Relaxed surfaces of Y3AlC3 (Pnma)

Miller indices refer to the conventional cell with roughly a = 10.3 Å, b = 3.5 Å, c = 11.4 Å. A slab's termination, or an adsorbate's site, needn't be the most stable one. Unless it was free, the lattice is the bulk crystal's, which may come from another functional.

A (100) slab (4 Al, 12 C and 12 Y atoms), relaxed in r2SCAN:
28
Lattice="3.5294 0 0 0 11.4857 0 0 0 25.4908" pbc="T T F"
Y 0.882 8.07 7.773
C 2.647 9.792 7.872
Y 0.882 11.344 8.369
Y 2.647 4.582 9.173
C 2.647 7.075 9.321
C 2.647 1.71 9.491
Al 2.647 9.157 9.826
Al 0.882 2.33 10.288
C 0.882 4.359 10.711
C 0.882 9.883 10.674
Y 0.882 6.816 10.986
Y 2.647 0.206 11.356
C 0.882 1.617 12.416
Y 2.647 3.46 12.393
C 2.647 7.36 13.075
Y 0.882 9.203 13.098
Y 0.882 5.949 14.135
Y 2.647 1.073 14.505
C 2.647 4.14 14.817
C 2.647 10.102 14.779
Al 2.647 8.073 15.202
Al 0.882 3.414 15.664
C 0.882 7.453 16
C 0.882 1.332 16.17
Y 0.882 10.325 16.318
Y 2.647 5.602 17.122
C 0.882 4.049 17.619
Y 2.647 2.328 17.718
